Relaxed structures: Pt(111) on Ca-ended CaSnO3(010) (orthorhombic perovskite structure)

The metal film is strained to fit the substrate, and the learned potential PET-MAD placed it. DFT then relaxed the substrate's upper half and the film's two nearest planes, with the rest of the film rigid.

The substrate's slab alone (24 Ca, 72 O and 24 Sn atoms), relaxed in r2SCAN+rVV10:
120
Lattice="5.4976 0 0 0 17.0109 0 0 0 34.5751" pbc="T T F"
O 1.73 1.109 5.5
O 1.015 3.944 5.5
O 1.73 6.779 5.5
O 1.015 9.614 5.5
O 1.73 12.449 5.5
O 1.015 15.284 5.5
Sn 0.097 0.029 5.933
Sn 2.649 2.864 5.933
Sn 0.097 5.699 5.933
Sn 2.649 8.534 5.933
Sn 0.097 11.37 5.933
Sn 2.649 14.205 5.933
O 4.324 1.606 6.255
O 3.92 4.441 6.255
O 4.324 7.276 6.255
O 3.92 10.112 6.255
O 4.324 12.947 6.255
O 3.92 15.782 6.255
Ca 2.863 0.289 7.794
Ca 5.381 3.124 7.794
Ca 2.863 5.959 7.794
Ca 5.381 8.794 7.794
Ca 2.863 11.629 7.794
Ca 5.381 14.465 7.794
O 2.163 2.62 7.878
O 0.584 5.455 7.878
O 2.163 8.29 7.878
O 0.584 11.125 7.878
O 2.163 13.961 7.878
O 0.584 16.796 7.878
O 4.397 1.672 9.361
O 3.848 4.507 9.361
O 4.397 7.342 9.361
O 3.848 10.178 9.361
O 4.397 13.013 9.361
O 3.848 15.848 9.361
Sn 2.748 2.826 9.84
Sn 5.497 5.661 9.84
Sn 2.748 8.496 9.84
Sn 5.497 11.331 9.84
Sn 2.748 14.166 9.84
Sn 5.497 17.002 9.84
O 1.653 1.143 10.271
O 1.094 3.978 10.271
O 1.653 6.813 10.271
O 1.094 9.649 10.271
O 1.653 12.484 10.271
O 1.094 15.319 10.271
O 4.925 0.218 11.799
Ca 0.078 2.528 11.799
O 3.321 3.053 11.799
Ca 2.671 5.364 11.799
O 4.925 5.888 11.799
Ca 0.078 8.199 11.799
O 3.321 8.723 11.799
Ca 2.671 11.034 11.799
O 4.925 11.559 11.799
Ca 0.078 13.869 11.799
O 3.321 14.394 11.799
Ca 2.671 16.704 11.799
O 1.665 1.136 13.341
O 1.083 3.971 13.341
O 1.665 6.806 13.341
O 1.083 9.641 13.341
O 1.665 12.476 13.341
O 1.083 15.311 13.341
Sn 0 -0.001 13.77
Sn 2.748 2.834 13.77
Sn 0 5.669 13.77
Sn 2.748 8.504 13.77
Sn 0 11.339 13.77
Sn 2.748 14.175 13.77
O 4.414 1.696 14.192
O 3.832 4.531 14.192
O 4.414 7.366 14.192
O 3.832 10.201 14.192
O 4.414 13.036 14.192
O 3.832 15.872 14.192
Ca 2.823 0.309 15.729
O 2.182 2.611 15.737
Ca 5.423 3.144 15.729
O 0.566 5.447 15.737
Ca 2.823 5.979 15.729
O 2.182 8.282 15.737
Ca 5.423 8.814 15.729
O 0.566 11.117 15.737
Ca 2.823 11.649 15.729
O 2.182 13.952 15.737
Ca 5.423 14.485 15.729
O 0.566 16.787 15.737
O 4.45 1.726 17.289
O 3.796 4.561 17.289
O 4.45 7.396 17.289
O 3.796 10.232 17.289
O 4.45 13.067 17.289
O 3.796 15.902 17.289
Sn 2.732 2.818 17.718
Sn 0.016 5.653 17.718
Sn 2.732 8.488 17.718
Sn 0.016 11.323 17.718
Sn 2.732 14.159 17.718
Sn 0.016 16.994 17.718
O 1.716 1.08 18.106
O 1.033 3.916 18.106
O 1.716 6.751 18.106
O 1.033 9.586 18.106
O 1.716 12.421 18.106
O 1.033 15.256 18.106
Ca 5.373 2.473 19.487
Ca 2.873 5.308 19.486
Ca 5.373 8.143 19.487
Ca 2.873 10.979 19.486
Ca 5.373 13.814 19.487
Ca 2.873 16.649 19.486
O 5.021 0.227 19.669
O 3.225 3.062 19.669
O 5.021 5.897 19.669
O 3.225 8.732 19.669
O 5.021 11.568 19.669
O 3.225 14.403 19.669

The strained film alone (56 Pt atoms), relaxed in r2SCAN+rVV10:
56
Lattice="5.4976 0 0 0 17.0109 0 0 0 34.5751" pbc="T T F"
Pt 0.79 1.316 21.937
Pt 3.539 1.316 21.937
Pt 2.361 3.746 21.937
Pt 5.109 3.746 21.937
Pt 1.183 6.176 21.937
Pt 3.931 6.176 21.937
Pt 0.005 8.607 21.937
Pt 2.753 8.607 21.937
Pt 1.575 11.037 21.937
Pt 4.324 11.037 21.937
Pt 0.397 13.467 21.937
Pt 3.146 13.467 21.937
Pt 1.968 15.897 21.937
Pt 4.717 15.897 21.937
Pt 2.147 2.162 24.196
Pt 4.896 2.162 24.196
Pt 0.969 4.592 24.196
Pt 3.718 4.592 24.196
Pt 2.54 7.022 24.196
Pt 5.289 7.022 24.196
Pt 1.362 9.452 24.196
Pt 4.111 9.452 24.196
Pt 0.184 11.882 24.196
Pt 2.933 11.882 24.196
Pt 1.755 14.312 24.196
Pt 4.503 14.312 24.196
Pt 0.577 16.743 24.196
Pt 3.325 16.743 24.196
Pt 1.965 0.571 26.426
Pt 4.714 0.571 26.426
Pt 0.787 3.001 26.426
Pt 3.536 3.001 26.426
Pt 2.358 5.432 26.426
Pt 5.106 5.432 26.426
Pt 1.18 7.862 26.426
Pt 3.928 7.862 26.426
Pt 0.001 10.292 26.426
Pt 2.75 10.292 26.426
Pt 1.572 12.722 26.426
Pt 4.321 12.722 26.426
Pt 0.394 15.152 26.426
Pt 3.143 15.152 26.426
Pt 0.656 1.381 28.692
Pt 3.405 1.381 28.692
Pt 2.227 3.812 28.692
Pt 4.975 3.812 28.692
Pt 1.049 6.242 28.692
Pt 3.797 6.242 28.692
Pt 2.619 8.672 28.692
Pt 5.368 8.672 28.692
Pt 1.441 11.102 28.692
Pt 4.19 11.102 28.692
Pt 0.263 13.532 28.692
Pt 3.012 13.532 28.692
Pt 1.834 15.962 28.692
Pt 4.583 15.962 28.692
